Relaxed surfaces of Cs3In6Sb2As4 (Immm)

Miller indices refer to the conventional cell with roughly a = 5.0 Å, b = 4.4 Å, c = 44.4 Å. A slab's termination, or an adsorbate's site, needn't be the most stable one. Unless it was free, the lattice is the bulk crystal's, which may come from another functional.

A (001) slab (8 As, 6 Cs, 12 In and 4 Sb atoms), relaxed in r2SCAN+rVV10 with the first 16 atoms held:
30
Lattice="6.7174 0 0 0.8559 6.6627 0 0 0 38.463" pbc="T T F"
As 0 0 13.181
As 3.787 3.331 13.181
Cs 3.359 0 15.276
Cs 0.428 3.331 15.276
As 0 0 17.371
As 3.787 3.331 17.371
In 1.893 1.666 18.666
In 5.68 4.997 18.666
In 5.252 1.666 19.019
In 2.321 4.997 19.019
As 3.359 0 20.319
As 0.428 3.331 20.319
Cs 0 0 22.363
Cs 3.787 3.331 22.363
Sb 3.359 0 24.598
Sb 0.428 3.331 24.598
Cs 0 0 8.546
As 3.359 0 10.23
As 0.428 3.331 10.231
In 5.223 1.698 11.537
In 2.35 4.964 11.537
In 1.89 1.662 11.874
In 5.683 5 11.874
In 5.252 1.665 26.139
In 2.321 4.997 26.139
In 1.91 1.647 26.49
In 5.663 5.016 26.49
Sb 0 0 28.034
Sb 3.787 3.331 28.034
Cs 0.428 3.331 29.77

A (001) slab (4 As, 3 Cs, 6 In and 2 Sb atoms), relaxed in r2SCAN+rVV10 with the first 7 atoms held:
15
Lattice="4.437 0 0 0 5.0435 0 0 0 36.2277" pbc="T T F"
As 0 0 13.181
Cs 2.219 2.522 15.276
As 0 0 17.371
In 0 2.522 18.666
In 2.219 0 19.019
As 2.219 2.522 20.319
Cs 0 0 22.363
Cs 0 0 8.578
As 2.219 2.522 10.227
In 2.219 0 11.559
In 0 2.522 11.931
Sb 2.219 2.522 24.538
In 2.219 0 26.164
In 0 2.522 26.474
Sb 0 0 28.044
